Relaxed structures from a DFT study of the etch step (*Si)3SiH + HCl(g) → (*Si)2SiHCl + *SiH (HCl breaking the Si-Si back bond) on Si(111), with one H on each top Si atom

They can include metastable forms and reference structures, such as a clean host or a free molecule. Learned potentials proposed many of the starting structures, and made any amorphous part.

A slab (ClH19Si54), relaxed in r2SCAN+rVV10 with the first 27 atoms held:
74
Lattice="11.531 0 0 -5.7655 9.9861 0 0 0 25" pbc="T T F"
H 1.922 1.11 6
H 5.765 1.11 6
H 9.609 1.11 6
H 0 4.438 6
H 3.844 4.438 6
H 7.687 4.438 6
H -1.922 7.767 6
H 1.922 7.767 6
H 5.766 7.767 6
Si 1.922 1.11 7.496
Si 5.765 1.11 7.496
Si 9.609 1.11 7.496
Si 0 4.438 7.496
Si 3.844 4.438 7.496
Si 7.687 4.438 7.496
Si -1.922 7.767 7.496
Si 1.922 7.767 7.496
Si 5.766 7.767 7.496
Si 0 0 8.28
Si 3.844 0 8.28
Si 7.687 0 8.28
Si -1.922 3.329 8.28
Si 1.922 3.329 8.28
Si 5.766 3.329 8.28
Si -3.844 6.657 8.28
Si 0 6.657 8.28
Si 3.844 6.657 8.28
Si 0 -0.001 10.629
Si 7.688 0 10.63
Si -1.921 3.327 10.63
Si 1.922 3.328 10.629
Si 5.766 3.327 10.63
Si -3.843 6.657 10.629
Si 0.003 6.657 10.628
Si 3.843 6.658 10.629
Si -1.921 9.985 10.629
Si 0.001 2.218 11.416
Si 3.844 2.218 11.415
Si 7.688 2.219 11.421
Si -1.919 5.548 11.411
Si 1.924 5.546 11.419
Si 5.766 5.547 11.414
Si -3.843 8.876 11.416
Si 0.001 8.875 11.416
Si 3.845 8.876 11.418
Si 0.002 2.216 13.766
Si 3.844 2.216 13.765
Si 7.688 2.21 13.776
Si 1.924 5.546 13.771
Si -1.911 5.551 13.76
Si 5.76 5.55 13.765
Si -3.842 8.875 13.767
Si 0.003 8.874 13.766
Si 3.844 8.875 13.769
Si 1.923 1.107 14.531
Si 5.761 1.104 14.533
Si 9.615 1.106 14.536
Si 0.003 4.434 14.53
Si 3.845 4.433 14.533
Si 7.692 4.442 14.501
Si -1.919 7.766 14.53
Si 1.924 7.765 14.532
Si 5.768 7.767 14.531
H 1.925 1.108 16.026
H 5.755 1.098 16.026
H 9.622 1.106 16.031
H -0.003 4.435 16.026
H 3.852 4.432 16.029
H 7.705 4.481 16.004
H -1.92 7.76 16.025
H 1.923 7.764 16.027
H 5.769 7.763 16.026
H 7.626 3.188 17.299
Cl 7.448 2.426 18.321

A slab (ClH19Si54), relaxed in r2SCAN+rVV10 with the first 27 atoms held:
74
Lattice="11.531 0 0 -5.7655 9.9861 0 0 0 25" pbc="T T F"
H 1.922 1.11 6
H 5.765 1.11 6
H 9.609 1.11 6
H 0 4.438 6
H 3.844 4.438 6
H 7.687 4.438 6
H -1.922 7.767 6
H 1.922 7.767 6
H 5.766 7.767 6
Si 1.922 1.11 7.496
Si 5.765 1.11 7.496
Si 9.609 1.11 7.496
Si 0 4.438 7.496
Si 3.844 4.438 7.496
Si 7.687 4.438 7.496
Si -1.922 7.767 7.496
Si 1.922 7.767 7.496
Si 5.766 7.767 7.496
Si 0 0 8.28
Si 3.844 0 8.28
Si 7.687 0 8.28
Si -1.922 3.329 8.28
Si 1.922 3.329 8.28
Si 5.766 3.329 8.28
Si -3.844 6.657 8.28
Si 0 6.657 8.28
Si 3.844 6.657 8.28
Si -0.001 0 10.629
Si 7.687 -0.001 10.63
Si -1.921 3.328 10.629
Si 1.921 3.328 10.63
Si 5.766 3.328 10.629
Si -3.843 6.658 10.627
Si 0 6.658 10.629
Si 3.844 6.658 10.629
Si -1.922 9.985 10.63
Si 0 2.218 11.418
Si 3.843 2.218 11.416
Si 7.688 2.218 11.417
Si -1.922 5.548 11.413
Si 1.922 5.547 11.415
Si 5.767 5.548 11.412
Si -3.844 8.876 11.416
Si 0.001 8.876 11.418
Si 3.844 8.876 11.418
Si 0 2.219 13.77
Si 3.843 2.21 13.768
Si 7.69 2.218 13.769
Si -1.923 5.549 13.762
Si 1.914 5.549 13.767
Si 5.773 5.551 13.763
Si -3.843 8.876 13.766
Si 0.001 8.874 13.77
Si 3.844 8.876 13.77
Si 1.92 1.106 14.534
Si 5.769 1.107 14.532
Si 9.612 1.108 14.534
Si -0.006 4.438 14.531
Si 3.846 4.438 14.504
Si 7.691 4.437 14.528
Si -1.922 7.765 14.53
Si 1.924 7.765 14.534
Si 5.767 7.767 14.531
H 1.923 1.1 16.028
H 5.766 1.11 16.028
H 9.612 1.109 16.029
H -0.01 4.447 16.024
H 7.693 4.442 16.023
H 3.873 4.455 16.008
H -1.925 7.762 16.025
H 1.924 7.76 16.03
H 5.768 7.76 16.026
H 2.607 3.887 17.275
Cl 1.948 3.486 18.303

A slab (ClH19Si54), relaxed in r2SCAN+rVV10 with the first 27 atoms held:
74
Lattice="11.531 0 0 -5.7655 9.9861 0 0 0 25" pbc="T T F"
H 1.922 1.11 6
H 5.765 1.11 6
H 9.609 1.11 6
H 0 4.438 6
H 3.844 4.438 6
H 7.687 4.438 6
H -1.922 7.767 6
H 1.922 7.767 6
H 5.766 7.767 6
Si 1.922 1.11 7.496
Si 5.765 1.11 7.496
Si 9.609 1.11 7.496
Si 0 4.438 7.496
Si 3.844 4.438 7.496
Si 7.687 4.438 7.496
Si -1.922 7.767 7.496
Si 1.922 7.767 7.496
Si 5.766 7.767 7.496
Si 0 0 8.28
Si 3.844 0 8.28
Si 7.687 0 8.28
Si -1.922 3.329 8.28
Si 1.922 3.329 8.28
Si 5.766 3.329 8.28
Si -3.844 6.657 8.28
Si 0 6.657 8.28
Si 3.844 6.657 8.28
Si 3.85 0.03 10.644
Si 1.913 3.323 10.643
Si 5.764 3.337 10.632
Si 9.601 3.318 10.629
Si 0.028 6.646 10.644
Si -3.798 6.684 10.586
Si 3.849 6.651 10.632
Si 1.913 9.98 10.631
Si 5.753 9.984 10.629
Si 5.825 5.582 11.323
Si -0.011 2.211 11.43
Si 7.675 2.212 11.419
Si -1.914 5.543 11.387
Si -3.842 8.886 11.387
Si -0.008 8.871 11.425
Si 3.833 8.868 11.419
Si 3.838 2.253 11.476
Si 1.949 5.524 11.475
Si 5.837 5.585 13.638
Si -1.998 5.533 13.722
Si -3.895 8.813 13.723
Si -0.038 2.196 13.785
Si 7.646 2.193 13.772
H 4.559 4.842 13.817
Si -0.035 8.855 13.777
Si 3.802 8.85 13.772
Si 3.777 2.151 13.851
Si 1.834 5.521 13.85
Si 1.853 1 14.528
Si 9.568 1.083 14.536
Si -0.125 4.432 14.526
Si 7.645 4.413 14.514
Si -1.968 7.738 14.512
Si 5.723 7.735 14.515
Si 5.736 1.08 14.57
Si 1.884 7.752 14.57
Si 3.139 4.028 15.124
H 1.841 0.929 16.019
H 9.57 1.084 16.032
H -0.193 4.457 16.018
H 7.657 4.471 16.004
H -1.987 7.727 16.007
H 5.779 7.718 16.005
H 5.779 1.062 16.064
H 2.125 3.445 16.054
H 1.89 7.797 16.064
Cl 4.46 4.79 16.549

A slab (ClH19Si54), relaxed in r2SCAN+rVV10 with the first 27 atoms held:
74
Lattice="11.531 0 0 -5.7655 9.9861 0 0 0 25" pbc="T T F"
H 1.922 1.11 6
H 5.766 1.11 6
H 9.609 1.11 6
H 0 4.438 6
H 3.844 4.438 6
H 7.687 4.438 6
H -1.922 7.767 6
H 1.922 7.767 6
H 5.766 7.767 6
Si 1.922 1.11 7.496
Si 5.766 1.11 7.496
Si 9.609 1.11 7.496
Si 0 4.438 7.496
Si 3.844 4.438 7.496
Si 7.687 4.438 7.496
Si -1.922 7.767 7.496
Si 1.922 7.767 7.496
Si 5.766 7.767 7.496
Si 0 0 8.28
Si 3.844 0 8.28
Si 7.687 0 8.28
Si -1.922 3.329 8.28
Si 1.922 3.329 8.28
Si 5.766 3.329 8.28
Si -3.844 6.658 8.28
Si 0 6.658 8.28
Si 3.844 6.658 8.28
Si 3.84 0.029 10.644
Si -1.912 3.319 10.629
Si 1.925 3.335 10.633
Si 5.776 3.324 10.642
Si 7.662 6.648 10.644
Si -0.044 6.683 10.585
Si 3.84 6.652 10.633
Si -5.756 9.98 10.631
Si 1.936 9.984 10.629
Si 1.865 5.581 11.325
Si 0.015 2.213 11.419
Si 7.701 2.212 11.431
Si -1.927 5.543 11.389
Si -3.834 8.872 11.426
Si 0.002 8.885 11.388
Si 3.858 8.869 11.42
Si 3.852 2.253 11.476
Si 5.742 5.524 11.476
Si 1.856 5.587 13.639
Si -1.84 5.532 13.726
Si 0.055 8.817 13.724
Si 0.045 2.193 13.772
Si 7.728 2.198 13.785
H 3.138 4.85 13.819
Si 3.887 8.85 13.775
Si -3.806 8.856 13.78
Si 3.915 2.154 13.854
Si 5.858 5.521 13.852
Si 5.838 1.002 14.529
Si 9.654 1.084 14.537
Si 0.051 4.413 14.516
Si 7.818 4.433 14.531
Si -1.87 7.739 14.514
Si 1.966 7.737 14.516
Si 1.956 1.082 14.574
Si 5.808 7.752 14.573
Si 4.554 4.031 15.127
H 5.853 0.931 16.021
H 9.653 1.087 16.033
H 0.039 4.469 16.007
H 7.885 4.456 16.023
H -1.851 7.73 16.01
H 1.911 7.715 16.006
H 1.914 1.065 16.068
H 5.567 3.442 16.054
H 5.803 7.798 16.067
Cl 3.236 4.791 16.557
